Relaxed structures from a DFT study of an N vacancy near the interface of SiO2 on GaN(1-100)

They can include metastable forms and reference structures, such as a clean host or a free molecule. Learned potentials proposed many of the starting structures, and made any amorphous part.

A periodic cell (Ga80H4N79O70Si35, net moment 1 μB), relaxed in r2SCAN:
268
Lattice="12.7344 0 0 0 10.3688 0 -0.7418 0.9081 25.2844" pbc="T T T"
N 10.846 4.597 0.38
N 1.597 10.155 0.43
N 10.707 9.936 0.51
Ga 10.882 2.651 0.554
N 4.568 4.868 0.63
Ga 1.46 8.186 0.596
Ga 1.396 2.75 0.658
N 7.715 4.634 0.699
N 1.373 4.71 0.672
Ga 7.761 8.028 0.689
Ga 10.959 7.989 0.705
Ga 4.596 2.916 0.807
Ga 4.558 8.078 0.793
N 4.614 10.037 0.782
Ga 7.729 2.721 0.941
N 7.694 9.996 0.871
Ga 12.518 0.068 1.17
N 12.506 2.04 1.546
Ga 9.362 5.353 1.544
Ga 12.417 5.35 1.458
Ga 2.937 5.483 1.58
N 9.367 7.309 1.64
Ga 9.336 0.225 1.708
Ga 2.99 0.326 1.665
N 9.391 2.157 1.727
N 2.985 2.263 1.678
Ga 6.171 5.443 1.651
N 2.912 7.432 1.662
N 6.168 7.388 1.677
N 12.591 8.454 1.698
Ga 6.144 0.278 1.807
N 6.111 2.219 1.83
Ga 12.508 2.749 3.388
N 12.508 4.716 3.365
N 2.959 4.818 3.431
N 9.358 4.768 3.425
Ga 9.382 2.807 3.521
Ga 2.953 2.854 3.501
N 6.152 4.806 3.492
Ga 2.927 8.031 3.491
Ga 6.161 8.007 3.516
Ga 9.366 7.968 3.47
N 9.418 9.927 3.52
N 2.892 9.99 3.479
Ga 6.149 2.852 3.605
Ga 12.537 8.16 3.555
N 6.145 9.96 3.591
Ga 1.334 5.417 4.332
Ga 10.965 5.405 4.34
Ga 1.255 0.214 4.422
Ga 4.512 0.248 4.442
Ga 7.791 0.225 4.442
Ga 11.062 0.181 4.432
N 10.968 2.142 4.414
N 1.349 2.172 4.381
N 7.778 2.182 4.444
Ga 4.541 5.447 4.393
Ga 7.773 5.42 4.386
N 1.348 7.388 4.43
N 4.532 7.397 4.414
N 7.768 7.37 4.418
N 10.976 7.374 4.409
N 4.528 2.202 4.45
Ga 1.355 2.825 6.218
Ga 10.944 2.817 6.237
N 1.362 4.784 6.191
N 4.557 4.793 6.232
N 7.759 4.78 6.229
N 10.936 4.776 6.2
Ga 4.549 2.839 6.268
Ga 7.766 2.826 6.268
Ga 1.377 8.005 6.284
Ga 4.544 8.014 6.262
Ga 7.757 8.004 6.258
Ga 10.951 7.995 6.269
N 10.941 9.945 6.28
N 1.375 9.957 6.267
N 4.539 9.965 6.261
N 7.759 9.956 6.267
N 2.948 2.193 7.147
Ga 2.951 5.421 7.139
Ga 6.162 5.422 7.148
N 6.159 2.191 7.16
N 9.354 2.187 7.185
N 12.518 2.179 7.164
Ga 9.354 5.407 7.155
Ga 12.517 5.411 7.153
N -0.198 7.363 7.223
N 2.961 7.373 7.212
N 6.145 7.374 7.165
N 9.357 7.359 7.167
Ga -0.208 10.592 7.194
Ga 2.956 10.608 7.177
Ga 6.147 10.602 7.152
Ga 9.351 10.601 7.173
Ga -0.227 2.825 8.99
Ga 2.957 2.83 8.971
Ga 6.163 2.833 8.991
Ga 9.34 2.826 9.025
N -0.223 4.781 8.997
N 2.951 4.787 8.974
N 6.167 4.787 8.989
N 9.35 4.775 8.999
Ga 6.139 8.01 9.007
Ga 9.364 8.007 8.998
N -0.207 9.953 9.02
N 2.959 9.962 9.004
N 6.142 9.96 8.979
N 9.344 9.963 9.003
Ga -0.181 8.005 9.076
Ga 2.958 8.017 9.068
N 1.368 2.167 9.865
N 4.564 2.178 9.867
N 10.929 2.19 9.947
Ga 1.368 5.445 9.915
Ga 4.556 5.433 9.878
Ga 7.764 5.398 9.937
N 7.758 7.351 9.867
Ga 4.553 10.587 9.916
Ga 7.73 10.617 9.883
Ga 10.938 10.599 9.925
N 7.736 2.204 9.955
Ga 10.926 5.403 9.955
N 4.551 7.383 9.988
N 10.947 7.357 9.96
Ga 1.381 10.572 9.952
N 1.402 7.39 10.09
Ga 1.374 2.862 11.642
Ga 4.549 2.839 11.667
N 1.357 4.824 11.724
N 4.558 4.796 11.682
Ga 7.768 8.027 11.652
N 10.943 9.944 11.739
N 4.531 9.952 11.736
N 7.716 9.972 11.682
Ga 7.709 2.827 11.818
Ga 10.936 2.84 11.784
N 7.782 4.769 11.798
N 10.904 4.787 11.806
Ga 10.953 7.995 11.782
N 1.385 9.924 11.774
Ga 4.572 8.018 11.855
Ga 1.411 8.004 12.028
N 2.948 2.22 12.524
N -0.167 2.137 12.615
N 6.247 7.327 12.62
Ga 9.319 10.575 12.605
N 6.086 2.134 12.728
N 9.332 2.14 12.65
Ga 2.981 5.407 12.661
Ga 6.143 5.372 12.656
N 9.316 7.413 12.657
Ga -0.206 10.537 12.704
Ga 6.131 10.54 12.678
Ga 2.96 10.608 12.73
Ga -0.218 5.359 12.758
Ga 9.339 5.432 12.81
N -0.246 7.313 12.915
N 3.099 7.362 13.119
H 9.36 2.418 13.634
Si 0.032 2.749 14.248
Si 2.889 2.857 14.167
O 2.877 4.444 14.164
O 5.983 4.407 14.188
O 6.094 9.53 14.202
O 9.157 9.765 14.201
H 2.891 10.277 14.207
Si 5.751 2.834 14.333
O -0.196 4.331 14.261
Si 6.371 7.957 14.268
Si 9.216 8.17 14.266
O -0.227 9.606 14.28
Si 12.15 8.065 14.523
O 9.475 5.022 14.582
O 1.504 2.288 14.785
O 4.267 2.348 14.826
Si 3.631 7.476 14.903
O 7.828 7.586 14.902
O 5.209 7.071 14.961
O 10.604 7.743 14.95
O 11.647 1.907 15.055
O 6.664 2.15 15.439
O 3.684 8.915 15.695
O 0.17 7.372 15.763
O 2.851 6.444 15.866
Si 9.369 4.706 16.156
O 7.902 4.144 16.504
Si 11.374 2.286 16.6
O 10.385 3.53 16.599
Si 7.281 2.705 16.82
O 8.275 1.488 17.108
O 9.637 5.875 17.236
O 0.046 2.721 17.253
Si 3.9 9.175 17.299
O 10.794 1.03 17.432
Si 0.104 7.597 17.381
Si 2.788 6.423 17.499
O 0.419 9.175 17.561
O 2.805 10.313 17.671
O 1.244 6.594 17.954
O 3.629 7.722 17.983
O 5.295 9.641 18.008
O 6.328 2.947 18.084
Si 9.362 1.089 18.192
O 3.428 5.107 18.179
O 11.479 7.324 18.188
Si 1.441 10 18.488
Si 10.121 6.556 18.613
Si 0.435 2.514 18.807
O 9.002 10.044 18.801
O 0.802 0.972 19.074
O 1.655 3.464 19.123
O 8.922 7.52 19.099
O 9.398 2.264 19.31
O 4.168 2.809 19.38
Si 3.117 4.022 19.353
Si 5.754 2.563 19.535
Si 5.63 9.853 19.61
O 11.942 2.96 19.738
O 1.822 9.015 19.687
Si 8.544 8.9 19.825
O 6.054 1.021 19.863
O 10.444 5.635 19.931
O 6.933 8.975 20.054
Si 10.587 2.416 20.406
O 4.306 9.562 20.521
O 6.395 3.435 20.75
O 3.147 4.661 20.828
Si 2.911 8.771 20.836
O 10.879 0.921 20.92
O 3.302 7.224 20.885
O 8.17 5.359 21.145
O 5.485 5.842 21.226
O 9.439 9.078 21.182
Si 9.771 5.108 21.319
O 10.091 3.522 21.467
Si 6.701 4.811 21.542
Si 3.884 5.893 21.526
O 12.071 9.004 21.76
Si 10.717 9.914 21.751
O 2.068 9.128 22.159
O 10.352 5.796 22.703
Si 0.584 9.334 22.78
O 0.349 10.944 23.026
O 3.486 5.818 23.105
O 6.728 4.711 23.168
O 10.508 10.415 23.267
O 2.703 0.998 23.676
O 8.148 11.085 23.675
O 5.433 11.107 23.85
O 8.287 6.657 23.954
Si 1.181 1.397 24.119
Si 9.89 6.449 24.127
O 5.636 6.844 24.13
Si 9.669 1.058 24.173
O 0.516 8.517 24.173
O 10.074 2.613 24.265
O 0.838 2.956 24.266
Si 6.917 5.89 24.252
Si 4.043 6.647 24.364
Si 6.859 1.196 24.507
Si 4.05 1.351 24.459
O 10.523 7.869 24.497
O 3.476 8.128 24.51
H 7.083 8.738 24.467
O 4.113 2.944 24.551
O 6.982 2.764 24.663
H 0.644 5.952 24.989

A periodic cell (Ga80H4N79O70Si35, net moment 1 μB), relaxed in r2SCAN:
268
Lattice="12.7344 0 0 0 10.3688 0 -0.7418 0.9081 25.2844" pbc="T T T"
N 10.796 4.671 0.36
Ga 10.846 2.665 0.524
N 10.724 9.883 0.536
N 1.559 10.084 0.481
Ga 1.477 2.815 0.576
N 1.455 4.822 0.591
N 4.583 4.865 0.629
Ga 1.462 8.098 0.59
N 7.71 4.632 0.685
Ga 10.917 7.944 0.667
Ga 7.752 8.032 0.7
Ga 4.612 2.911 0.801
Ga 4.567 8.089 0.804
N 4.616 10.043 0.807
Ga 7.73 2.718 0.934
N 7.696 9.997 0.886
Ga 12.453 4.757 1.438
Ga 12.513 10.214 1.421
N 12.518 2.696 1.5
Ga 9.333 5.362 1.546
Ga 2.972 5.511 1.592
N 9.351 7.303 1.648
Ga 9.352 0.214 1.712
Ga 2.969 0.316 1.67
N 9.396 2.151 1.719
N 2.989 2.264 1.66
Ga 6.174 5.444 1.651
N 2.94 7.446 1.683
N 6.171 7.388 1.687
N 12.573 8.082 1.671
Ga 6.148 0.281 1.822
N 6.119 2.22 1.831
Ga 12.519 2.802 3.425
N 2.965 4.817 3.429
N 9.356 4.764 3.421
N 12.506 4.825 3.399
Ga 9.39 2.804 3.515
Ga 2.954 2.854 3.489
N 6.156 4.809 3.492
Ga 2.941 8.049 3.505
Ga 6.163 8.012 3.526
Ga 9.362 7.978 3.475
Ga 12.539 8.03 3.546
N 9.426 9.933 3.526
N 2.891 10.004 3.491
Ga 6.154 2.856 3.606
N 6.149 9.963 3.604
Ga 1.359 5.439 4.348
Ga 1.231 0.211 4.4
Ga 7.799 0.228 4.448
Ga 11.096 0.178 4.402
Ga 4.512 0.255 4.449
N 1.35 2.183 4.379
N 4.529 2.208 4.446
N 7.786 2.186 4.443
N 10.981 2.152 4.409
Ga 4.546 5.45 4.396
Ga 7.774 5.423 4.389
Ga 10.941 5.422 4.36
N 4.54 7.4 4.424
N 7.769 7.373 4.424
N 10.951 7.375 4.429
N 1.379 7.393 4.452
Ga 1.362 2.828 6.222
Ga 10.946 2.817 6.239
N 1.367 4.787 6.197
N 4.559 4.799 6.235
N 7.762 4.785 6.232
N 10.935 4.777 6.208
Ga 4.551 2.845 6.267
Ga 7.77 2.831 6.268
Ga 1.381 8.023 6.294
Ga 4.548 8.02 6.271
Ga 7.761 8.009 6.265
Ga 10.952 8.012 6.277
N 1.377 9.97 6.265
N 4.543 9.971 6.267
N 7.763 9.961 6.272
N 10.945 9.958 6.273
N 2.954 2.199 7.149
Ga 2.954 5.428 7.145
N 6.162 2.196 7.159
N 9.356 2.192 7.186
N 12.521 2.186 7.165
Ga 6.165 5.428 7.151
Ga 9.355 5.414 7.162
Ga 12.519 5.418 7.155
N -0.196 7.37 7.225
N 2.964 7.38 7.22
N 6.149 7.379 7.172
N 9.359 7.366 7.174
Ga -0.206 10.598 7.192
Ga 2.958 10.614 7.178
Ga 6.151 10.607 7.156
Ga 9.357 10.606 7.172
Ga -0.224 2.831 8.991
Ga 2.961 2.835 8.974
Ga 6.165 2.838 8.992
Ga 9.342 2.831 9.027
N -0.221 4.787 8.998
N 2.954 4.792 8.978
N 6.169 4.791 8.992
N 9.352 4.78 9.004
Ga 6.143 8.015 9.012
Ga 9.367 8.014 9.003
N -0.205 9.958 9.02
N 2.961 9.968 9.007
N 6.144 9.965 8.983
N 9.348 9.969 9.005
Ga -0.179 8.011 9.079
Ga 2.961 8.023 9.074
N 1.371 2.173 9.866
N 4.567 2.183 9.869
N 10.931 2.195 9.948
Ga 4.559 5.438 9.882
Ga 7.766 5.403 9.941
Ga 1.37 5.451 9.917
N 7.76 7.356 9.871
Ga 4.555 10.592 9.919
Ga 7.733 10.621 9.885
Ga 10.941 10.604 9.926
N 7.738 2.209 9.956
Ga 10.929 5.408 9.958
N 4.554 7.388 9.993
N 10.95 7.362 9.964
Ga 1.383 10.577 9.953
N 1.404 7.395 10.094
Ga 1.376 2.866 11.643
Ga 4.552 2.843 11.669
N 1.359 4.828 11.726
N 4.56 4.8 11.685
Ga 7.77 8.032 11.656
N 10.945 9.949 11.741
N 4.533 9.956 11.739
N 7.718 9.977 11.685
Ga 7.711 2.831 11.82
Ga 10.939 2.844 11.786
N 7.783 4.772 11.801
N 10.906 4.791 11.808
Ga 10.955 8 11.786
N 1.387 9.928 11.776
Ga 4.575 8.022 11.859
Ga 1.412 8.008 12.031
N 2.95 2.224 12.525
N -0.165 2.142 12.617
N 6.249 7.331 12.624
Ga 9.322 10.58 12.608
N 6.088 2.138 12.729
N 9.334 2.145 12.651
Ga 2.982 5.409 12.662
Ga 6.145 5.376 12.659
N 9.318 7.417 12.661
Ga -0.204 10.541 12.707
Ga 6.133 10.544 12.681
Ga 2.962 10.612 12.733
Ga -0.216 5.363 12.76
Ga 9.34 5.435 12.812
N -0.244 7.316 12.919
N 3.1 7.363 13.122
H 9.362 2.423 13.635
Si 0.033 2.753 14.249
Si 2.89 2.86 14.169
O 2.878 4.447 14.165
O 5.985 4.41 14.191
O 6.096 9.534 14.205
O 9.16 9.77 14.204
H 2.893 10.282 14.21
Si 5.753 2.837 14.334
O -0.196 4.335 14.263
Si 6.373 7.961 14.272
Si 9.217 8.174 14.27
O -0.224 9.609 14.283
Si 12.152 8.068 14.526
O 9.464 5.018 14.584
O 1.505 2.292 14.787
O 4.269 2.352 14.828
Si 3.632 7.473 14.904
O 7.83 7.591 14.906
O 5.211 7.073 14.964
O 10.606 7.746 14.953
O 11.645 1.91 15.053
O 6.668 2.152 15.438
O 3.681 8.914 15.693
O 0.17 7.372 15.766
O 2.855 6.44 15.869
Si 9.362 4.704 16.158
O 7.897 4.143 16.518
Si 11.368 2.285 16.597
O 10.377 3.527 16.6
Si 7.274 2.704 16.826
O 8.261 1.483 17.124
O 9.636 5.877 17.231
O 0.04 2.72 17.251
Si 3.899 9.173 17.296
O 10.786 1.028 17.425
Si 0.103 7.594 17.385
Si 2.79 6.421 17.503
O 0.412 9.174 17.565
O 2.804 10.311 17.666
O 1.246 6.594 17.956
O 3.63 7.722 17.983
O 5.295 9.637 18.003
O 6.309 2.946 18.082
Si 9.359 1.078 18.194
O 3.43 5.107 18.189
O 11.481 7.313 18.195
Si 1.439 10.001 18.485
Si 10.121 6.546 18.614
Si 0.431 2.516 18.804
O 9.012 10.025 18.792
O 0.808 0.977 19.07
O 1.643 3.477 19.12
O 8.924 7.506 19.111
O 9.396 2.243 19.323
O 4.15 2.793 19.374
Si 3.11 4.017 19.356
Si 5.737 2.554 19.531
Si 5.63 9.844 19.606
O 11.937 2.954 19.736
O 1.82 9.017 19.683
Si 8.547 8.892 19.825
O 6.047 1.014 19.859
O 10.436 5.61 19.924
O 6.936 8.97 20.049
Si 10.591 2.398 20.411
O 4.308 9.545 20.518
O 6.371 3.425 20.751
O 3.149 4.642 20.837
Si 2.911 8.756 20.825
O 10.901 0.903 20.916
O 3.293 7.205 20.86
O 8.162 5.33 21.14
O 5.479 5.84 21.225
O 9.437 9.075 21.184
Si 9.763 5.087 21.313
O 10.093 3.503 21.474
Si 6.688 4.799 21.54
Si 3.878 5.886 21.523
O 12.068 8.97 21.758
Si 10.725 9.899 21.752
O 2.072 9.098 22.154
O 10.336 5.787 22.694
Si 0.587 9.282 22.778
O 3.476 5.83 23.103
O 0.342 10.883 23.051
O 6.708 4.703 23.167
O 10.518 10.411 23.262
O 2.681 0.943 23.736
O 8.163 11.062 23.715
O 8.259 6.669 23.912
O 5.43 11.096 23.869
Si 9.861 6.484 24.091
O 5.627 6.854 24.119
Si 9.693 1.026 24.202
Si 1.147 1.327 24.165
Si 6.902 5.893 24.239
O 0.534 8.442 24.159
O 10.078 2.587 24.279
O 0.827 2.894 24.256
Si 4.037 6.652 24.365
O 10.497 7.903 24.426
Si 6.862 1.186 24.52
Si 4.042 1.336 24.476
O 4.096 2.932 24.542
O 3.47 8.131 24.526
H 7.079 8.736 24.479
O 6.98 2.757 24.658
H 0.694 6.178 24.954

A periodic cell (Ga80H4N79O70Si35, charge +3), relaxed in HSE06:
268
Lattice="12.7344 0 0 0 10.3688 0 -0.7418 0.9081 25.2844" pbc="T T T"
N 10.876 4.712 0.397
N 1.474 10.069 0.479
Ga 10.88 2.792 0.596
Ga 1.467 2.866 0.627
N 1.416 4.797 0.619
N 4.574 4.874 0.621
Ga 10.917 7.902 0.641
Ga 1.406 8.075 0.554
N 10.822 9.831 0.609
Ga 12.469 0.519 0.684
N 7.708 4.638 0.685
Ga 7.736 8.044 0.661
Ga 4.62 2.928 0.781
Ga 4.556 8.092 0.772
N 4.606 10.051 0.779
Ga 7.728 2.735 0.922
N 7.719 10.022 0.868
Ga 12.48 5.394 1.391
N 12.539 2.239 1.533
Ga 9.313 5.385 1.522
Ga 2.965 0.331 1.628
Ga 2.985 5.531 1.566
Ga 6.17 5.461 1.628
N 9.337 7.325 1.624
N 12.559 7.38 1.564
Ga 9.359 0.232 1.692
N 9.42 2.17 1.706
N 2.992 2.271 1.653
N 6.163 7.407 1.662
N 2.91 7.473 1.657
Ga 6.147 0.292 1.787
N 6.124 2.227 1.817
N 12.509 4.813 3.332
Ga 12.527 2.816 3.387
N 2.986 4.841 3.41
N 9.337 4.79 3.402
Ga 12.537 7.531 3.42
Ga 3.01 2.902 3.464
Ga 9.346 2.857 3.494
N 6.155 4.828 3.476
Ga 2.953 8.036 3.484
Ga 6.16 8.005 3.505
Ga 9.337 7.962 3.455
N 9.361 9.938 3.502
N 2.951 10.009 3.455
Ga 6.157 2.881 3.591
N 6.149 9.96 3.561
Ga 4.594 0.269 4.449
N 4.541 2.218 4.441
N 7.782 2.197 4.435
N 10.967 2.21 4.405
N 1.375 2.251 4.38
Ga 1.401 5.383 4.367
Ga 7.755 5.44 4.399
Ga 10.908 5.369 4.371
Ga 4.564 5.467 4.405
N 1.376 7.388 4.42
N 4.538 7.416 4.41
N 7.763 7.387 4.414
N 10.943 7.368 4.395
Ga 7.716 0.245 4.454
Ga 1.701 0.417 4.602
Ga 10.624 0.374 4.614
N 1.368 4.813 6.203
N 4.559 4.81 6.226
N 7.763 4.796 6.224
N 10.936 4.801 6.208
N 1.368 9.977 6.239
Ga 7.764 2.846 6.281
Ga 1.366 2.879 6.28
Ga 4.56 2.859 6.28
Ga 10.944 2.866 6.293
Ga 1.376 8.009 6.284
Ga 4.552 8.026 6.275
Ga 7.753 8.014 6.271
Ga 10.954 7.995 6.27
N 4.543 9.984 6.253
N 7.761 9.974 6.262
N 10.955 9.961 6.258
N 2.955 2.2 7.144
Ga -0.203 0.263 7.21
N -0.211 2.205 7.16
N 6.163 2.203 7.155
N 9.358 2.196 7.178
Ga 2.972 5.447 7.166
Ga 6.165 5.434 7.168
Ga 9.341 5.43 7.183
Ga 12.518 5.442 7.18
N -0.198 7.394 7.203
N 2.959 7.399 7.199
N 6.148 7.387 7.162
N 9.362 7.383 7.157
Ga 2.996 10.621 7.239
Ga 6.149 10.618 7.184
Ga 9.316 10.615 7.236
Ga -0.223 2.842 9.024
Ga 2.966 2.841 9.001
Ga 6.165 2.842 9.011
N -0.221 4.796 8.992
N 2.956 4.796 8.972
N 6.17 4.793 8.987
N 9.353 4.785 8.999
Ga 6.142 8.013 9.028
Ga 9.369 8.007 9.021
N -0.203 9.967 9
N 2.959 9.965 9.015
N 6.144 9.965 8.982
N 9.35 9.965 9.015
Ga 9.34 2.839 9.054
Ga -0.177 8.018 9.097
Ga 2.959 8.018 9.092
N 1.372 2.175 9.865
N 4.568 2.181 9.869
N 10.932 2.197 9.945
Ga 4.563 5.437 9.899
Ga 1.373 5.454 9.933
N 7.761 7.355 9.864
Ga 4.56 10.591 9.947
Ga 7.726 10.622 9.911
Ga 10.947 10.608 9.947
N 7.739 2.207 9.952
Ga 7.763 5.402 9.96
Ga 10.928 5.411 9.977
N 4.553 7.386 9.984
N 10.954 7.365 9.957
Ga 1.38 10.58 9.976
N 1.401 7.398 10.082
Ga 4.556 2.837 11.69
Ga 1.377 2.863 11.664
N 1.36 4.823 11.722
N 4.561 4.792 11.684
Ga 7.771 8.025 11.668
N 4.534 9.947 11.743
N 10.949 9.944 11.739
N 7.719 9.97 11.687
Ga 7.709 2.826 11.84
Ga 10.941 2.842 11.808
N 7.783 4.766 11.797
N 10.906 4.788 11.807
Ga 10.96 7.995 11.804
N 1.384 9.922 11.775
Ga 4.574 8.014 11.876
Ga 1.416 8.005 12.061
N 2.951 2.214 12.524
N -0.164 2.136 12.618
N 9.336 2.136 12.648
N 6.249 7.32 12.614
Ga 9.324 10.572 12.619
N 6.091 2.126 12.729
Ga 2.984 5.4 12.672
Ga 6.145 5.367 12.672
N 9.319 7.41 12.653
Ga -0.203 10.538 12.723
Ga 6.135 10.534 12.697
Ga 2.961 10.607 12.744
Ga -0.214 5.36 12.77
Ga 9.337 5.432 12.825
N -0.242 7.311 12.916
N 3.097 7.355 13.11
H 9.363 2.411 13.631
Si 2.893 2.847 14.177
O 2.878 4.431 14.16
O 5.984 4.388 14.183
O 6.093 9.513 14.198
O 9.154 9.754 14.2
H 2.883 10.256 14.22
Si 0.038 2.747 14.26
Si 5.755 2.822 14.346
O -0.189 4.325 14.255
Si 6.371 7.944 14.272
Si 9.214 8.162 14.271
O -0.224 9.593 14.277
Si 12.149 8.059 14.536
O 9.44 5.007 14.583
O 1.507 2.279 14.783
O 4.271 2.332 14.819
O 5.206 7.047 14.937
Si 3.634 7.461 14.911
O 7.827 7.575 14.892
O 10.603 7.732 14.938
O 11.651 1.907 15.054
O 6.664 2.132 15.446
O 3.699 8.899 15.686
O 0.159 7.364 15.772
O 2.85 6.43 15.861
Si 9.334 4.689 16.157
O 7.875 4.124 16.515
Si 11.353 2.285 16.596
O 10.348 3.51 16.579
Si 7.261 2.686 16.838
O 8.237 1.462 17.151
O 9.609 5.857 17.233
O 0.006 2.742 17.267
Si 3.891 9.158 17.294
O 10.775 1.02 17.408
Si 0.092 7.569 17.393
Si 2.782 6.406 17.495
O 0.387 9.146 17.589
O 2.783 10.285 17.642
O 1.242 6.576 17.95
O 3.619 7.707 17.975
O 5.276 9.628 18.012
O 6.298 2.936 18.092
Si 9.36 1.055 18.188
O 3.419 5.094 18.184
O 11.475 7.265 18.201
Si 1.426 9.991 18.471
Si 10.109 6.515 18.609
Si 0.419 2.51 18.808
O 9.051 9.996 18.795
O 0.797 0.97 19.046
O 1.626 3.47 19.134
O 8.927 7.477 19.135
O 9.409 2.201 19.336
Si 3.095 4.005 19.345
O 4.132 2.782 19.375
Si 5.714 2.541 19.529
Si 5.63 9.837 19.603
O 1.823 9.037 19.692
O 11.943 2.923 19.779
Si 8.548 8.874 19.814
O 6.026 1.007 19.876
O 10.413 5.564 19.918
O 6.944 8.975 20.042
Si 10.588 2.375 20.423
O 4.327 9.52 20.537
O 6.341 3.416 20.759
O 3.147 4.631 20.832
Si 2.92 8.757 20.811
O 3.26 7.201 20.882
O 10.886 0.904 21
O 8.148 5.307 21.174
O 5.471 5.851 21.222
O 9.427 9.057 21.194
Si 9.745 5.045 21.294
O 10.071 3.467 21.502
Si 6.66 4.792 21.523
Si 3.868 5.879 21.499
O 12.076 8.956 21.736
Si 10.721 9.861 21.736
O 2.09 9.118 22.154
O 10.327 5.731 22.699
Si 0.598 9.27 22.733
O 0.344 10.876 23.041
O 3.497 5.812 23.099
O 6.661 4.715 23.168
O 10.545 10.312 23.298
O 2.699 0.965 23.73
O 8.228 11.115 23.74
O 5.469 11.134 23.871
O 8.263 6.646 23.956
Si 1.172 1.316 24.118
Si 9.864 6.468 24.052
O 0.525 8.449 24.13
Si 9.751 0.939 24.216
Si 6.883 5.894 24.223
O 5.631 6.887 24.162
O 0.764 2.85 24.339
Si 4.037 6.657 24.337
O 10.478 7.889 24.388
H 7.106 8.783 24.433
Si 6.896 1.225 24.51
Si 4.067 1.356 24.454
O 10.438 2.412 24.501
O 4.12 2.944 24.536
O 3.444 8.12 24.522
O 7.082 2.787 24.648
H 0.709 6.058 24.942
